Relaxed structures: Pnnm InS(101) on I-42d CuAlS2(101)

2 cells of InS(101) on 4 of CuAlS2(101), with [010] along [010]; the film is strained by −1.4% and −2.2% in the plane and +1.1% along its normal. The learned potential PET-MAD placed the film on the substrate, for up to three pairs of terminations. DFT then relaxed up to 6 Å on each side of the interface, with the rest of the substrate held and the rest of the film rigid, and the same atoms of each slab alone.

The interface (32 Al, 32 Cu, 64 In and 128 S atoms), relaxed in r2SCAN+rVV10:
256
Lattice="-10.5544 0 0 0 -11.7037 0 0 0 56" pbc="T T F"
S -6.93 -7.724 7.295
S -1.652 -7.724 7.295
S -9.568 -1.872 7.295
S -4.291 -1.872 7.295
Cu -5.374 -9.02 7.904
Cu -0.097 -9.02 7.904
Cu -8.013 -3.168 7.904
Cu -2.736 -3.168 7.904
Cu -5.603 -6.449 8.533
Cu -0.326 -6.449 8.533
Cu -8.242 -0.597 8.533
Cu -2.965 -0.597 8.533
S -9.125 -10.178 8.833
S -3.848 -10.178 8.833
S -6.486 -4.327 8.833
S -1.209 -4.327 8.833
Al -7.831 -8.316 9.237
Al -2.554 -8.316 9.237
Al -10.469 -2.465 9.237
Al -5.192 -2.465 9.237
S -9.165 -6.591 9.951
S -3.888 -6.591 9.951
S -6.527 -0.739 9.951
S -1.249 -0.739 9.951
Al -5.286 -10.641 10.532
Al -0.009 -10.641 10.532
Al -7.925 -4.789 10.532
Al -2.648 -4.789 10.532
S -6.608 -8.902 11.09
S -1.331 -8.902 11.09
S -9.246 -3.051 11.09
S -3.969 -3.051 11.09
Cu -5.279 -7.133 11.694
Cu -0.001 -7.133 11.694
Cu -7.917 -1.281 11.694
Cu -2.64 -1.281 11.694
S -9.27 -11.23 12.289
S -3.993 -11.23 12.289
S -6.631 -5.378 12.289
S -1.354 -5.378 12.289
Cu -7.916 -9.47 12.877
Cu -2.639 -9.47 12.877
Cu -5.277 -3.618 12.877
Cu 0 -3.618 12.877
S -9.235 -7.693 13.497
S -3.958 -7.693 13.497
S -6.596 -1.842 13.497
S -1.319 -1.842 13.497
Al -7.916 -5.949 14.055
Al -2.639 -5.949 14.055
Al -5.277 -0.097 14.055
Al 0 -0.097 14.055
S -6.562 -10.04 14.644
S -1.284 -10.04 14.644
S -9.2 -4.188 14.644
S -3.923 -4.188 14.644
Al -5.277 -8.28 15.232
Al 0 -8.28 15.232
Al -7.916 -2.428 15.232
Al -2.639 -2.428 15.232
S -6.596 -6.535 15.79
S -1.319 -6.535 15.79
S -9.235 -0.683 15.79
S -3.958 -0.683 15.79
Cu -7.916 -10.611 16.41
Cu -2.639 -10.611 16.41
Cu -5.277 -4.759 16.41
Cu 0 -4.759 16.41
S -9.27 -8.85 16.999
S -3.993 -8.85 16.999
S -6.631 -2.999 16.999
S -1.354 -2.999 16.999
Cu -7.916 -7.09 17.587
Cu -2.639 -7.09 17.587
Cu -5.277 -1.238 17.587
Cu 0 -1.238 17.587
S -6.596 -11.166 18.207
S -1.319 -11.166 18.207
S -9.235 -5.314 18.207
S -3.958 -5.314 18.207
Al -5.277 -9.421 18.765
Al 0 -9.421 18.765
Al -7.916 -3.569 18.765
Al -2.639 -3.569 18.765
S -6.562 -7.661 19.354
S -1.284 -7.661 19.354
S -9.2 -1.809 19.354
S -3.923 -1.809 19.354
Al -5.248 -5.92 19.942
Al -0.004 -5.894 19.927
Al -7.908 -0.059 19.937
Al -2.608 -0.05 19.975
S -9.244 -10.025 20.519
S -3.934 -10.011 20.494
S -6.586 -4.172 20.499
S -1.287 -4.14 20.487
Cu -2.58 -8.269 21.177
Cu -7.949 -8.228 21.176
Cu -5.235 -2.424 21.187
Cu -0.004 -2.342 21.151
S -3.941 -6.468 21.673
S -9.288 -6.435 21.698
S -6.63 -0.638 21.703
S -1.296 -0.546 21.746
Cu -5.131 -10.694 22.331
Cu -2.445 -4.842 22.349
Cu -7.873 -4.686 22.362
Cu -10.438 -10.492 22.471
S -6.479 -8.878 22.78
S -3.686 -2.953 22.779
S -9.257 -2.955 22.942
S -1.317 -8.783 23.03
Al -5.251 -7.051 23.427
Al -0.095 -6.921 23.475
Al -7.96 -1.188 23.469
Al -5.646 -3.432 23.625
Al -2.567 -1.097 23.571
Al -8.371 -9.235 23.836
S -6.562 -5.349 24.117
S -3.909 -11.138 24.19
S -9.201 -11.211 24.298
S -1.311 -5.26 24.28
Al -2.765 -9.279 24.79
Al -10.516 -3.519 24.785
S -6.365 -1.818 24.926
S -9.087 -7.504 24.966
S -4.079 -7.571 25.153
S -1.217 -1.718 25.219
S -9.303 -4.002 26.671
S -2.019 -9.57 26.957
In -6.871 -3.288 27.056
In -9.696 -6.524 27.382
S -9.346 -9.652 27.843
S -4.146 -1.007 27.816
In -4.253 -10.237 27.907
S -7.28 -6.725 27.93
S -7.39 -0.916 27.889
In -6.851 -9.237 27.971
In -1.78 -1.526 28.011
In -9.814 -0.452 27.983
In -1.795 -7.042 28.073
S -1.994 -4.023 28.064
S -4.227 -6.788 28.216
In -4.482 -4.282 28.21
In -9.758 -9.391 30.368
In -6.926 -0.775 30.392
S -4.012 -9.85 30.473
In -6.937 -6.524 30.517
S -7.301 -9.887 30.713
S -1.868 -6.949 30.74
S -7.359 -3.969 30.711
S -1.927 -1.135 30.75
S -9.386 -6.904 30.779
S -4.304 -3.961 30.773
S -9.385 -1.101 30.78
In -4.335 -7.317 30.923
In -1.869 -4.407 30.882
In -9.793 -3.674 30.932
In -4.357 -1.396 31.03
In -1.669 -10.341 31.128
In -6.962 -9.716 33.285
In -9.718 -6.787 33.294
In -6.962 -3.864 33.285
In -9.718 -0.936 33.294
S -2.026 -10.074 33.622
S -4.12 -7.128 33.625
S -2.026 -4.222 33.622
S -4.12 -1.276 33.625
S -9.383 -10.143 33.748
S -7.288 -7.225 33.742
S -9.383 -4.291 33.748
S -7.288 -1.373 33.742
In -4.449 -10.488 34.085
In -1.692 -7.577 34.073
In -4.449 -4.636 34.085
In -1.692 -1.725 34.073
In -9.718 -10.082 36.294
In -6.962 -7.158 36.285
In -9.718 -4.23 36.294
In -6.962 -1.307 36.285
S -4.12 -10.422 36.625
S -2.026 -7.516 36.622
S -4.12 -4.57 36.625
S -2.026 -1.664 36.622
S -7.288 -10.519 36.742
S -9.383 -7.585 36.748
S -7.288 -4.667 36.742
S -9.383 -1.733 36.748
In -1.692 -10.871 37.073
In -4.449 -7.93 37.085
In -1.692 -5.019 37.073
In -4.449 -2.078 37.085
In -6.962 -10.453 39.285
In -9.718 -7.524 39.294
In -6.962 -4.601 39.285
In -9.718 -1.672 39.294
S -2.026 -10.81 39.622
S -4.12 -7.864 39.625
S -2.026 -4.958 39.622
S -4.12 -2.013 39.625
S -9.383 -10.879 39.748
S -7.288 -7.961 39.742
S -9.383 -5.027 39.748
S -7.288 -2.11 39.742
In -4.449 -11.224 40.085
In -1.692 -8.313 40.073
In -4.449 -5.372 40.085
In -1.692 -2.462 40.073
In -9.718 -10.818 42.294
In -6.962 -7.895 42.285
In -9.718 -4.966 42.294
In -6.962 -2.043 42.285
S -4.12 -11.159 42.625
S -2.026 -8.252 42.622
S -4.12 -5.307 42.625
S -2.026 -2.401 42.622
S -7.288 -11.255 42.742
S -9.383 -8.322 42.748
S -7.288 -5.404 42.742
S -9.383 -2.47 42.748
In -1.692 -11.607 43.073
In -4.449 -8.666 43.085
In -1.692 -5.756 43.073
In -4.449 -2.815 43.085
In -7.032 -11.106 45.321
In -9.651 -8.17 45.315
In -7.032 -5.254 45.321
In -9.651 -2.318 45.315
S -2.037 -11.493 45.644
S -4.091 -8.566 45.649
S -2.037 -5.641 45.644
S -4.091 -2.714 45.649
S -9.446 -11.504 45.678
S -7.239 -8.584 45.68
S -9.446 -5.652 45.678
S -7.239 -2.733 45.68
In -1.624 -8.954 46.029
In -4.502 -6.026 46.034
In -1.624 -3.102 46.029
In -4.502 -0.175 46.034
In -9.536 -11.178 48.296
In -7.154 -8.257 48.293
In -9.536 -5.326 48.296
In -7.154 -2.405 48.293
In -4.52 -9.107 48.466
In -1.613 -6.187 48.462
In -4.52 -3.255 48.466
In -1.613 -0.335 48.462
S -4.078 -11.649 48.575
S -2.051 -8.728 48.571
S -4.078 -5.797 48.575
S -2.051 -2.876 48.571
S -7.205 -11.672 48.703
S -9.475 -8.748 48.743
S -7.205 -5.82 48.703
S -9.475 -2.896 48.743

The strained slab of Pnnm InS(101) alone (64 In and 64 S atoms), relaxed in r2SCAN+rVV10:
128
Lattice="-10.5544 0 0 0 -11.7037 0 0 0 34.56" pbc="T T F"
S -1.869 -9.684 6.799
S -4.128 -6.756 6.775
S -1.87 -3.832 6.792
S -4.127 -0.903 6.773
S -9.282 -9.693 6.888
S -7.274 -6.768 6.883
S -9.282 -3.842 6.886
S -7.274 -0.915 6.882
In -6.82 -9.285 7.035
In -9.736 -6.36 7.038
In -6.821 -3.433 7.034
In -9.735 -0.507 7.037
In -4.204 -10.172 7.203
In -1.799 -7.244 7.204
In -4.205 -4.32 7.201
In -1.798 -1.393 7.202
In -9.726 -9.442 9.42
In -6.826 -6.517 9.412
In -9.726 -3.59 9.418
In -6.827 -0.665 9.411
S -4.107 -9.852 9.814
S -7.263 -9.846 9.82
S -9.288 -6.919 9.823
S -1.897 -6.926 9.813
S -7.263 -3.994 9.819
S -4.105 -3.999 9.811
S -9.29 -1.067 9.823
S -1.899 -1.074 9.81
In -1.686 -10.251 10.14
In -1.684 -4.399 10.141
In -4.317 -7.324 10.151
In -4.319 -1.472 10.151
In -6.891 -9.744 12.386
In -9.646 -6.815 12.395
In -6.891 -3.892 12.386
In -9.646 -0.963 12.395
S -1.955 -10.101 12.722
S -4.049 -7.156 12.726
S -1.955 -4.249 12.722
S -4.049 -1.304 12.726
S -9.312 -10.171 12.848
S -7.217 -7.253 12.843
S -9.312 -4.319 12.848
S -7.217 -1.401 12.843
In -4.377 -10.515 13.186
In -1.621 -7.605 13.173
In -4.377 -4.663 13.186
In -1.621 -1.753 13.173
In -9.646 -10.109 15.395
In -6.891 -7.186 15.386
In -9.646 -4.257 15.395
In -6.891 -1.334 15.386
S -4.049 -10.45 15.726
S -1.955 -7.543 15.722
S -4.049 -4.598 15.726
S -1.955 -1.692 15.722
S -7.217 -10.547 15.843
S -9.312 -7.613 15.848
S -7.217 -4.695 15.843
S -9.312 -1.761 15.848
In -1.621 -10.899 16.173
In -4.377 -7.958 16.186
In -1.621 -5.047 16.173
In -4.377 -2.106 16.186
In -6.891 -10.48 18.386
In -9.646 -7.551 18.394
In -6.891 -4.628 18.386
In -9.646 -1.699 18.394
S -1.955 -10.838 18.722
S -4.049 -7.892 18.726
S -1.955 -4.986 18.722
S -4.049 -2.04 18.726
S -9.312 -10.907 18.848
S -7.217 -7.989 18.843
S -9.312 -5.055 18.848
S -7.217 -2.137 18.843
In -4.377 -11.252 19.186
In -1.621 -8.341 19.173
In -4.377 -5.4 19.186
In -1.621 -2.489 19.173
In -9.646 -10.845 21.394
In -6.891 -7.922 21.386
In -9.646 -4.994 21.394
In -6.891 -2.07 21.386
S -4.049 -11.186 21.726
S -1.955 -8.28 21.722
S -4.049 -5.334 21.726
S -1.955 -2.428 21.722
S -7.217 -11.283 21.842
S -9.312 -8.349 21.848
S -7.217 -5.431 21.842
S -9.312 -2.497 21.848
In -1.621 -11.635 22.173
In -4.377 -8.694 22.186
In -1.621 -5.783 22.173
In -4.377 -2.842 22.186
In -6.961 -11.134 24.422
In -9.579 -8.198 24.416
In -6.961 -5.282 24.422
In -9.579 -2.346 24.416
S -1.966 -11.521 24.745
S -4.02 -8.593 24.749
S -1.966 -5.669 24.745
S -4.02 -2.741 24.749
S -9.375 -11.531 24.778
S -7.168 -8.612 24.78
S -9.375 -5.68 24.778
S -7.168 -2.76 24.78
In -1.553 -8.982 25.129
In -4.431 -6.054 25.134
In -1.553 -3.13 25.129
In -4.431 -0.202 25.134
In -9.465 -11.206 27.396
In -7.083 -8.284 27.393
In -9.465 -5.354 27.396
In -7.083 -2.433 27.393
In -4.449 -9.135 27.567
In -1.542 -6.215 27.563
In -4.449 -3.283 27.567
In -1.542 -0.363 27.563
S -4.007 -11.676 27.675
S -1.98 -8.756 27.672
S -4.007 -5.825 27.675
S -1.98 -2.904 27.672
S -7.134 -11.699 27.803
S -9.403 -8.775 27.844
S -7.134 -5.848 27.803
S -9.403 -2.923 27.844

The interface (32 Al, 32 Cu, 64 In and 128 S atoms), relaxed in r2SCAN+rVV10:
256
Lattice="-10.5544 0 0 0 -11.7037 0 0 0 56" pbc="T T F"
S -9.227 -10.077 7.419
S -3.95 -10.077 7.419
S -6.588 -4.226 7.419
S -1.311 -4.226 7.419
S -9.247 -6.526 8.351
S -3.97 -6.526 8.351
S -6.609 -0.674 8.351
S -1.332 -0.674 8.351
Al -8.329 -8.5 8.577
Al -3.052 -8.5 8.577
Al -5.691 -2.648 8.577
Al -0.414 -2.648 8.577
Al -10.543 -10.731 9.057
Al -5.266 -10.731 9.057
Al -7.905 -4.879 9.057
Al -2.627 -4.879 9.057
S -6.504 -8.913 9.76
S -1.227 -8.913 9.76
S -9.143 -3.061 9.76
S -3.866 -3.061 9.76
Cu -10.398 -7.129 10.22
Cu -5.121 -7.129 10.22
Cu -7.759 -1.278 10.22
Cu -2.482 -1.278 10.22
S -9.264 -11.287 10.874
S -3.987 -11.287 10.874
S -6.626 -5.435 10.874
S -1.349 -5.435 10.874
Cu -7.958 -9.496 11.423
Cu -2.68 -9.496 11.423
Cu -5.319 -3.644 11.423
Cu -0.042 -3.644 11.423
S -9.222 -7.7 12.1
S -3.945 -7.7 12.1
S -6.584 -1.848 12.1
S -1.307 -1.848 12.1
Al -7.916 -5.949 12.648
Al -2.639 -5.949 12.648
Al -5.277 -0.097 12.648
Al 0 -0.097 12.648
S -6.562 -10.04 13.236
S -1.284 -10.04 13.236
S -9.2 -4.188 13.236
S -3.923 -4.188 13.236
Al -5.277 -8.28 13.825
Al 0 -8.28 13.825
Al -7.916 -2.428 13.825
Al -2.639 -2.428 13.825
S -6.596 -6.535 14.383
S -1.319 -6.535 14.383
S -9.235 -0.683 14.383
S -3.958 -0.683 14.383
Cu -7.916 -10.611 15.003
Cu -2.639 -10.611 15.003
Cu -5.277 -4.759 15.003
Cu 0 -4.759 15.003
S -9.27 -8.85 15.592
S -3.993 -8.85 15.592
S -6.631 -2.999 15.592
S -1.354 -2.999 15.592
Cu -7.916 -7.09 16.18
Cu -2.639 -7.09 16.18
Cu -5.277 -1.238 16.18
Cu 0 -1.238 16.18
S -6.596 -11.166 16.8
S -1.319 -11.166 16.8
S -9.235 -5.314 16.8
S -3.958 -5.314 16.8
Al -5.277 -9.421 17.358
Al 0 -9.421 17.358
Al -7.916 -3.569 17.358
Al -2.639 -3.569 17.358
S -6.562 -7.661 17.947
S -1.284 -7.661 17.947
S -9.2 -1.809 17.947
S -3.923 -1.809 17.947
Al -5.277 -5.9 18.536
Al 0 -5.9 18.536
Al -7.916 -0.048 18.536
Al -2.639 -0.048 18.536
S -9.235 -10.007 19.093
S -3.958 -10.007 19.093
S -6.596 -4.156 19.093
S -1.319 -4.156 19.093
Cu -7.916 -8.231 19.713
Cu -2.639 -8.231 19.713
Cu -5.277 -2.379 19.713
Cu 0 -2.379 19.713
S -9.27 -6.481 20.314
S -3.941 -6.446 20.27
S -6.605 -0.607 20.279
S -1.354 -0.616 20.332
Cu -10.523 -10.581 20.934
Cu -5.256 -10.566 20.9
Cu -7.955 -4.691 20.876
Cu -2.595 -4.699 20.954
S -6.576 -8.767 21.471
S -1.303 -8.793 21.492
S -9.227 -2.877 21.495
S -3.945 -2.921 21.486
Al -5.229 -7.042 22.011
Al -7.868 -1.172 22.046
Al -10.547 -7.067 22.088
Al -2.631 -1.202 22.122
S -6.513 -5.273 22.554
S -3.953 -11.159 22.678
S -9.097 -11.089 22.68
S -1.151 -5.225 22.673
Al -2.604 -9.436 23.237
Al -5.271 -3.487 23.233
Al -7.814 -9.309 23.267
Al -10.421 -3.462 23.324
S -3.86 -7.598 23.708
S -6.531 -1.665 23.785
S -9.251 -7.648 23.901
Cu -2.921 -5.579 23.908
S -1.33 -1.812 23.92
Cu -0.28 -11.51 23.953
Cu -8.144 -5.691 23.963
Cu -5.185 -11.628 24.589
S -6.462 -9.715 24.985
S -4.175 -4.131 24.995
S -9.144 -4.041 25.039
S -1.581 -10.108 25.061
Cu -10.381 -8.83 25.433
Cu -5.19 -7.917 25.507
Cu -7.919 -2.202 25.497
Cu -2.828 -2.343 25.554
S -4.393 -0.812 26.551
In -7.391 -9.957 27.346
S -4.807 -6.636 27.292
S -7.928 -0.791 27.336
In -10.338 -6.756 27.471
In -2.335 -11.65 27.595
S -9.812 -9.363 27.602
S -7.878 -6.485 27.576
In -7.597 -3.974 27.614
In -4.916 -3.183 27.605
In -2.461 -6.031 27.823
S -2.478 -3.501 27.759
In -10.405 -1.094 27.777
S -10.043 -3.582 27.983
S -2.566 -9.239 28.066
In -5.003 -8.972 28.273
In -7.451 -0.887 30.049
In -7.504 -6.684 30.147
In -10.289 -9.532 30.293
S -2.645 -0.43 30.266
S -2.62 -6.304 30.397
In -10.377 -3.749 30.468
S -4.806 -3.325 30.478
S -9.896 -0.411 30.478
S -7.857 -9.191 30.598
S -9.956 -6.292 30.573
S -7.885 -3.356 30.605
S -4.816 -9.175 30.816
In -2.34 -8.837 30.775
In -2.399 -2.924 30.796
In -5.007 -5.808 30.932
In -4.977 -0.016 30.943
In -7.521 -9.294 33.119
In -10.277 -6.371 33.128
In -7.521 -3.442 33.119
In -10.277 -0.519 33.128
S -2.585 -8.936 33.456
S -4.679 -6.03 33.459
S -2.585 -3.084 33.456
S -4.679 -0.178 33.459
S -9.942 -8.867 33.582
S -7.847 -5.933 33.576
S -9.942 -3.015 33.582
S -7.847 -0.081 33.576
In -2.251 -11.433 33.907
In -5.008 -8.522 33.919
In -2.251 -5.581 33.907
In -5.008 -2.67 33.919
In -10.277 -8.928 36.128
In -7.521 -6 36.119
In -10.277 -3.077 36.128
In -7.521 -0.148 36.119
S -2.585 -11.494 36.456
S -4.679 -8.588 36.459
S -2.585 -5.642 36.456
S -4.679 -2.736 36.459
S -9.942 -11.425 36.582
S -7.847 -8.491 36.576
S -9.942 -5.573 36.582
S -7.847 -2.639 36.576
In -5.008 -11.08 36.919
In -2.251 -8.139 36.907
In -5.008 -5.228 36.919
In -2.251 -2.287 36.907
In -10.277 -11.486 39.128
In -7.521 -8.557 39.119
In -10.277 -5.634 39.128
In -7.521 -2.706 39.119
S -4.679 -11.146 39.459
S -2.585 -8.2 39.456
S -4.679 -5.294 39.459
S -2.585 -2.348 39.456
S -7.847 -11.049 39.576
S -9.942 -8.131 39.582
S -7.847 -5.197 39.576
S -9.942 -2.279 39.582
In -2.251 -10.697 39.907
In -5.008 -7.786 39.919
In -2.251 -4.845 39.907
In -5.008 -1.934 39.919
In -7.521 -11.115 42.119
In -10.277 -8.192 42.128
In -7.521 -5.263 42.119
In -10.277 -2.34 42.128
S -2.585 -10.758 42.456
S -4.679 -7.851 42.459
S -2.585 -4.906 42.456
S -4.679 -2 42.459
S -9.942 -10.688 42.581
S -7.847 -7.754 42.576
S -9.942 -4.837 42.581
S -7.847 -1.903 42.576
In -5.008 -10.344 42.919
In -2.251 -7.402 42.907
In -5.008 -4.492 42.919
In -2.251 -1.551 42.907
In -10.21 -10.84 45.149
In -10.21 -4.988 45.149
In -7.591 -7.904 45.155
In -7.591 -2.052 45.155
S -7.798 -10.426 45.514
S -4.65 -10.444 45.483
S -10.005 -7.506 45.512
S -2.596 -7.517 45.478
S -7.798 -4.574 45.514
S -4.65 -4.593 45.483
S -10.005 -1.654 45.512
S -2.596 -1.665 45.478
In -2.183 -10.056 45.863
In -5.061 -7.132 45.868
In -2.183 -4.204 45.863
In -5.061 -1.28 45.868
In -7.713 -10.753 48.127
In -10.095 -7.832 48.13
In -7.713 -4.901 48.127
In -10.095 -1.98 48.13
In -5.079 -9.903 48.3
In -2.172 -6.971 48.296
In -5.079 -4.051 48.3
In -2.172 -1.119 48.296
S -2.61 -10.282 48.405
S -4.637 -7.361 48.408
S -2.61 -4.43 48.405
S -4.637 -1.509 48.408
S -7.764 -7.338 48.537
S -7.764 -1.486 48.537
S -10.033 -10.262 48.577
S -10.033 -4.41 48.577
